Relaxed surfaces of Pd13Te2 (P-1)

Miller indices refer to the conventional cell with roughly a = 6.3 Å, b = 6.4 Å, c = 7.0 Å, alpha = 68.1°, beta = 70.0°, gamma = 84.1°. A slab's termination, or an adsorbate's site, needn't be the most stable one. Unless it was free, the lattice is the bulk crystal's, which may come from another functional.

A (113) slab with Te4 beyond the crystal's formula (65 Pd and 14 Te atoms), relaxed in r2SCAN:
79
Lattice="8.373 0 0 4.3057 12.2777 0 0 0 28.5707" pbc="T T F"
Te 6.717 2.3 7.848
Te 3.714 9.381 8.09
Pd 4.646 1.123 9.435
Te 9.753 5.619 9.379
Pd 8.35 8.55 9.547
Pd 8.567 3.332 9.571
Pd 3.065 3.524 9.649
Pd 5.612 8.273 9.59
Pd 10.366 10.697 9.639
Te 7.598 11.062 9.618
Pd 7.199 5.984 9.673
Pd 7.453 0.83 9.764
Pd 1.854 1.094 9.764
Pd 5.797 3.607 9.805
Pd 4.427 5.882 9.759
Pd 4.933 10.897 9.754
Pd 11.004 7.936 9.925
Te 5.821 1.719 11.836
Pd 1.716 4.402 11.848
Pd 8.826 6.877 11.768
Pd 4.451 9.221 11.915
Pd 7.29 9.297 11.899
Pd 8.763 11.741 11.903
Pd 8.699 1.934 12.022
Pd 3.168 1.967 11.982
Pd 7.326 4.364 12.008
Pd 6.016 6.804 11.998
Pd 10.046 9.372 12.042
Pd 11.619 11.678 12.017
Pd 4.522 4.375 12.076
Pd 6.009 11.807 12.063
Te 3.371 6.771 12.237
Pd 8.789 5.329 14.147
Te 5.839 10.013 14.053
Pd 5.922 0.299 14.247
Pd 1.854 2.845 14.23
Pd 7.416 7.731 14.196
Pd 10.175 7.771 14.172
Pd 0.369 0.359 14.285
Pd 3.188 0.42 14.323
Pd 4.704 2.771 14.279
Pd 8.712 10.226 14.292
Pd 11.562 10.151 14.34
Pd 3.241 5.225 14.399
Pd 6 5.266 14.375
Pd 4.627 7.667 14.424
Te 7.577 2.983 14.518
Te 10.045 6.226 16.334
Pd 7.407 1.189 16.508
Pd 3.37 3.624 16.528
Pd 8.894 8.621 16.495
Pd 4.717 11.062 16.548
Pd 1.798 1.319 16.554
Pd 7.4 6.192 16.572
Pd 6.09 8.632 16.563
Pd 10.248 11.03 16.589
Pd 4.653 1.256 16.668
Pd 6.126 3.7 16.672
Pd 8.965 3.775 16.656
Pd 3.327 8.595 16.723
Te 7.595 11.278 16.735
Pd 4.59 6.119 16.802
Pd 2.412 5.061 18.646
Pd 8.483 2.099 18.817
Pd 8.989 7.114 18.811
Pd 7.619 9.389 18.766
Pd 11.562 11.902 18.806
Pd 5.963 12.166 18.807
Pd 3.051 2.299 18.932
Pd 6.217 7.012 18.898
Pd 10.351 9.472 18.922
Te 5.818 1.935 18.953
Pd 5.066 4.447 19.023
Pd 7.804 4.723 18.981
Pd 4.849 9.664 19
Pd 8.77 11.874 19.136
Te 3.663 7.378 19.191
Te 1.329 3.616 20.481
Te 6.699 10.697 20.723

A (113) slab with Pd9Te6 beyond the crystal's formula (61 Pd and 14 Te atoms), relaxed in r2SCAN:
75
Lattice="8.373 0 0 4.3057 12.2777 0 0 0 28.5707" pbc="T T F"
Te 6.615 2.231 7.864
Te 3.663 8.723 8.689
Pd 4.566 1.068 9.451
Te 9.665 5.552 9.514
Pd 8.459 3.263 9.564
Pd 2.955 3.499 9.639
Pd 1.788 1 9.744
Pd 5.618 3.691 9.673
Pd 6.048 8.366 9.718
Pd 4.807 10.821 9.692
Te 7.514 10.878 9.733
Pd 7.379 0.76 9.775
Pd 7.098 5.897 9.767
Pd 4.112 6.277 9.807
Pd 10.37 10.525 9.753
Te 5.727 1.79 11.749
Pd 8.833 6.827 11.776
Pd 1.611 4.312 11.871
Pd 4.403 4.447 11.943
Pd 7.507 9.24 11.889
Pd 8.857 11.692 11.939
Pd 3.126 1.923 11.955
Pd 8.679 1.859 12.003
Pd 7.207 4.263 12.012
Pd 4.646 9.266 11.977
Pd 11.652 11.65 12.032
Pd 6.063 11.742 12.049
Pd 5.999 6.793 12.056
Pd 10.219 9.257 12.082
Te 3.275 6.989 12.222
Pd 8.754 5.314 14.138
Te 5.928 10.061 14.132
Pd 5.927 0.333 14.231
Pd 1.799 2.825 14.203
Pd 4.633 2.796 14.229
Pd 3.221 5.237 14.24
Pd 7.452 7.745 14.205
Pd 0.369 0.359 14.285
Pd 3.183 0.386 14.339
Pd 10.196 7.759 14.331
Pd 8.783 10.201 14.342
Te 7.488 2.936 14.439
Pd 5.964 5.251 14.365
Pd 4.662 7.683 14.433
Pd 11.618 10.172 14.368
Te 10.141 6.007 16.349
Pd 1.764 1.347 16.538
Pd 7.353 1.255 16.521
Pd 3.197 3.739 16.489
Pd 7.418 6.203 16.514
Pd 4.559 1.304 16.632
Pd 8.77 3.731 16.593
Pd 9.013 8.55 16.627
Pd 6.209 8.734 16.559
Pd 4.737 11.137 16.568
Pd 10.29 11.073 16.615
Pd 5.909 3.756 16.682
Pd 3.433 8.684 16.7
Pd 4.584 6.17 16.794
Te 7.69 11.206 16.822
Te 5.902 2.118 18.838
Pd 3.046 2.471 18.818
Pd 9.304 6.719 18.763
Pd 6.318 7.1 18.803
Pd 11.628 11.996 18.827
Pd 6.037 12.236 18.795
Pd 8.609 2.175 18.878
Pd 7.368 4.631 18.853
Pd 7.798 9.305 18.897
Pd 10.461 9.497 18.932
Pd 4.957 9.733 19.007
Te 3.751 7.445 19.057
Pd 8.85 11.928 19.12
Te 9.753 4.274 19.882
Te 6.801 10.765 20.706

A (113) slab with Pd2Te4 beyond the crystal's formula (54 Pd and 12 Te atoms), relaxed in r2SCAN:
66
Lattice="8.373 0 0 4.3057 12.2777 0 0 0 26.2575" pbc="T T F"
Te 7.134 2.366 7.71
Pd 11.044 12.052 7.725
Te 3.451 9.494 8.003
Te 9.836 5.698 9.336
Pd 4.584 1.023 9.499
Pd 7.181 5.998 9.546
Pd 5.459 8.357 9.514
Pd 8.648 3.436 9.614
Pd 3.109 3.502 9.601
Pd 5.833 3.551 9.585
Pd 8.21 8.563 9.603
Pd 1.767 1.135 9.702
Pd 4.393 5.897 9.726
Pd 4.675 10.986 9.704
Te 7.373 11.051 9.75
Pd 10.132 10.687 9.868
Pd 7.388 1.032 9.954
Pd 10.942 8.043 9.97
Pd 8.88 6.855 11.671
Pd 6.039 6.887 11.844
Te 5.654 1.734 11.857
Pd 4.661 4.306 11.929
Pd 1.823 4.432 11.852
Pd 7.423 4.477 11.899
Pd 4.372 9.289 11.901
Pd 3.066 1.952 11.961
Pd 7.211 9.377 11.962
Pd 5.875 11.889 12.001
Pd 8.674 2.04 12.074
Pd 8.672 11.722 12.069
Pd 11.485 11.72 12.106
Te 3.431 6.808 12.235
Pd 9.948 9.332 12.247
Pd 7.633 7.697 14.011
Te 5.777 10.221 14.022
Pd 4.601 2.711 14.183
Pd 6.096 5.309 14.151
Pd 8.909 5.307 14.188
Pd 0.241 0.445 14.329
Pd 1.836 2.799 14.297
Pd 3.333 5.14 14.256
Pd 10.37 7.652 14.295
Pd 3.079 0.319 14.405
Pd 5.852 0.275 14.359
Te 7.621 3.017 14.4
Pd 4.836 7.74 14.356
Pd 11.541 10.142 14.414
Pd 8.701 10.174 14.586
Pd 5.887 3.719 16.303
Pd 6.639 8.986 16.288
Pd 7.449 6.342 16.39
Te 10.208 5.978 16.507
Pd 4.815 11.132 16.531
Pd 4.627 1.315 16.644
Pd 3.135 3.617 16.556
Pd 4.533 6.043 16.553
Pd 1.793 1.25 16.657
Pd 7.442 1.201 16.673
Pd 9.371 8.466 16.655
Pd 3.749 8.672 16.744
Pd 10.4 11.031 16.712
Pd 8.691 3.729 16.759
Te 7.745 11.331 16.922
Te 5.757 7.535 18.255
Te 6.141 2.385 18.548
Pd 6.537 4.977 18.533

A (113) slab with Pd11Te6 beyond the crystal's formula (63 Pd and 14 Te atoms), relaxed in r2SCAN:
77
Lattice="8.373 0 0 4.3057 12.2777 0 0 0 28.5707" pbc="T T F"
Te 6.637 2.335 7.892
Te 3.749 9.34 8.095
Pd 4.635 1.185 9.458
Te 9.703 5.628 9.451
Pd 8.518 3.33 9.573
Pd 5.626 8.231 9.645
Pd 8.439 8.53 9.575
Pd 10.417 10.666 9.644
Te 7.65 11.054 9.635
Pd 7.461 0.807 9.742
Pd 3.028 3.579 9.681
Pd 7.175 6.008 9.722
Pd 4.991 10.879 9.729
Pd 1.859 1.104 9.761
Pd 5.709 3.769 9.754
Pd 2.759 7.853 9.951
Te 5.822 1.786 11.78
Pd 8.835 6.859 11.795
Pd 1.659 4.365 11.876
Pd 4.488 9.24 11.919
Pd 7.325 9.297 11.899
Pd 8.8 11.754 11.916
Pd 8.697 1.918 12.011
Pd 3.168 1.975 11.989
Pd 7.256 4.321 12.006
Pd 4.442 4.44 12.017
Pd 6.023 6.801 12.022
Pd 10.081 9.356 12.03
Pd 11.636 11.688 12.008
Pd 6.033 11.814 12.049
Te 3.396 6.81 12.271
Te 5.877 10.05 14.045
Pd 8.752 5.307 14.14
Pd 5.921 0.316 14.233
Pd 1.835 2.827 14.24
Pd 7.445 7.741 14.208
Pd 10.201 7.774 14.18
Pd 0.369 0.359 14.285
Pd 3.189 0.403 14.338
Pd 4.678 2.779 14.266
Pd 8.738 10.218 14.305
Pd 11.581 10.169 14.33
Pd 3.215 5.223 14.39
Pd 5.971 5.255 14.363
Pd 4.664 7.69 14.43
Te 7.539 2.947 14.526
Te 10.02 6.186 16.3
Pd 7.383 1.182 16.521
Pd 3.335 3.64 16.541
Pd 7.393 6.195 16.549
Pd 1.78 1.308 16.563
Pd 8.974 8.556 16.553
Pd 6.16 8.675 16.564
Pd 10.248 11.021 16.581
Pd 4.719 11.078 16.559
Pd 4.616 1.242 16.655
Pd 6.091 3.7 16.672
Pd 8.929 3.756 16.652
Pd 3.385 8.631 16.695
Pd 4.581 6.137 16.775
Te 7.594 11.21 16.79
Pd 2.284 5.144 18.62
Pd 8.425 2.117 18.841
Pd 6.241 6.989 18.849
Pd 7.707 9.227 18.816
Pd 11.557 11.893 18.81
Pd 5.955 12.19 18.828
Te 5.766 1.942 18.936
Pd 2.999 2.331 18.926
Pd 7.79 4.765 18.926
Pd 10.388 9.418 18.89
Pd 4.978 4.466 18.996
Pd 4.898 9.667 18.998
Te 3.713 7.368 19.12
Pd 8.781 11.811 19.112
Te 1.294 3.656 20.475
Te 6.779 10.661 20.679

A (113) slab with Te2 beyond the crystal's formula (65 Pd and 12 Te atoms), relaxed in r2SCAN:
77
Lattice="8.373 0 0 4.3057 12.2777 0 0 0 28.5707" pbc="T T F"
Te 3.632 9.425 8.146
Te 9.853 5.596 8.902
Pd 4.508 1.14 9.561
Pd 7.358 1.103 9.65
Pd 5.627 8.363 9.56
Pd 8.408 8.616 9.569
Pd 10.326 10.822 9.637
Pd 5.931 3.539 9.717
Pd 3.11 3.618 9.715
Pd 4.609 5.888 9.749
Pd 7.366 6.031 9.67
Pd 4.808 11.046 9.735
Te 7.474 11.07 9.739
Pd 1.743 1.218 9.821
Pd 8.66 3.494 9.781
Pd 10.985 7.804 9.884
Te 5.88 1.809 11.701
Pd 8.847 6.899 11.829
Pd 4.434 9.241 11.86
Pd 7.292 9.31 11.908
Pd 3.173 2.005 12.038
Pd 1.795 4.433 12.005
Pd 7.375 4.464 12.035
Pd 6.016 6.841 11.959
Pd 10.061 9.387 11.975
Pd 8.802 11.787 11.95
Pd 11.615 11.772 11.962
Pd 8.687 2.006 12.097
Pd 4.611 4.375 12.076
Pd 6.022 11.842 12.055
Te 3.3 6.716 12.201
Te 5.837 10.021 14.03
Pd 5.924 0.328 14.236
Pd 8.802 5.332 14.238
Pd 7.403 7.719 14.198
Pd 10.167 7.788 14.165
Pd 11.551 10.184 14.232
Pd 0.369 0.359 14.285
Pd 3.186 0.391 14.335
Pd 1.865 2.813 14.338
Pd 4.702 2.779 14.316
Pd 4.614 7.665 14.333
Pd 8.714 10.217 14.255
Pd 3.249 5.209 14.406
Pd 6.013 5.277 14.373
Te 7.58 2.975 14.541
Te 10.116 6.28 16.37
Pd 7.394 1.155 16.515
Pd 6.041 8.532 16.536
Pd 8.806 8.621 16.495
Pd 4.729 10.991 16.474
Pd 10.243 10.991 16.533
Pd 1.801 1.225 16.609
Pd 4.614 1.209 16.62
Pd 3.355 3.61 16.595
Pd 7.4 6.155 16.612
Pd 3.248 8.563 16.566
Pd 6.124 3.687 16.662
Pd 8.982 3.755 16.71
Pd 4.569 6.097 16.742
Te 7.536 11.187 16.87
Pd 2.431 5.193 18.687
Te 5.942 1.927 18.831
Pd 8.608 1.95 18.835
Pd 8.807 7.109 18.822
Pd 4.757 9.502 18.79
Pd 11.673 11.778 18.75
Pd 3.091 2.174 18.933
Pd 6.05 6.966 18.901
Pd 10.306 9.378 18.856
Pd 7.485 9.458 18.853
Pd 6.058 11.893 18.921
Pd 5.008 4.381 19.002
Pd 7.789 4.633 19.011
Pd 8.908 11.857 19.009
Te 3.563 7.4 19.668
Te 1.412 3.571 20.425

A (113) slab with Te2 beyond the crystal's formula (65 Pd and 12 Te atoms), relaxed in r2SCAN:
77
Lattice="8.373 0 0 4.3057 12.2777 0 0 0 27.7471" pbc="T T F"
Te 2.539 6.376 7.437
Pd 8.76 5.167 9.026
Pd 4.374 7.378 9.141
Te 5.573 9.735 9.055
Pd 0.302 0.106 9.248
Pd 7.2 7.528 9.234
Pd 5.801 0.121 9.311
Pd 4.521 2.547 9.311
Pd 1.644 2.58 9.32
Te 7.259 2.578 9.287
Pd 3.21 4.869 9.337
Pd 5.978 5.006 9.3
Pd 9.913 7.706 9.332
Pd 11.363 9.99 9.32
Pd 3.046 0.246 9.36
Pd 8.478 10.07 9.402
Te 9.895 5.766 11.354
Pd 5.852 8.386 11.431
Pd 7.295 1.016 11.508
Pd 7.285 5.96 11.536
Pd 4.627 10.848 11.492
Pd 4.456 1.047 11.594
Pd 1.659 1.059 11.647
Pd 3.086 3.452 11.61
Pd 5.865 3.512 11.619
Pd 8.625 3.472 11.553
Pd 4.492 5.928 11.576
Pd 3.087 8.348 11.599
Pd 8.652 8.407 11.608
Pd 10.167 10.827 11.623
Te 7.49 11.006 11.747
Te 5.786 1.815 13.718
Pd 1.725 4.362 13.842
Pd 8.81 6.822 13.84
Pd 5.982 6.858 13.788
Pd 4.575 9.336 13.75
Pd 7.384 9.278 13.848
Pd 11.6 11.769 13.818
Pd 8.63 1.962 13.907
Pd 4.533 4.392 13.874
Pd 7.341 4.422 13.905
Pd 10.145 9.293 13.929
Pd 5.988 11.783 13.899
Pd 3.085 1.926 13.959
Te 3.281 6.969 14.029
Pd 8.798 11.726 13.997
Te 5.882 10.055 16
Pd 0.415 0.377 16.139
Pd 5.98 0.436 16.149
Pd 3.202 5.272 16.128
Pd 5.981 5.332 16.137
Pd 7.408 7.725 16.1
Pd 11.578 10.235 16.124
Pd 1.782 2.824 16.211
Pd 4.575 2.856 16.172
Pd 8.815 5.312 16.194
Pd 4.611 7.737 16.153
Pd 10.145 7.768 16.24
Pd 3.215 0.398 16.316
Pd 8.746 10.214 16.256
Te 7.545 3.018 16.393
Pd 4.895 10.991 18.345
Pd 7.528 1.078 18.415
Pd 3.089 3.778 18.447
Pd 5.857 3.915 18.41
Pd 4.546 6.237 18.437
Pd 7.423 6.204 18.427
Pd 6.021 8.538 18.387
Pd 3.266 8.663 18.436
Pd 10.383 11.072 18.427
Pd 1.867 1.256 18.513
Te 10.181 6.206 18.46
Pd 8.765 8.678 18.499
Pd 4.693 1.406 18.606
Pd 8.68 3.617 18.721
Te 7.8 11.327 18.692
Te 6.528 2.408 20.31
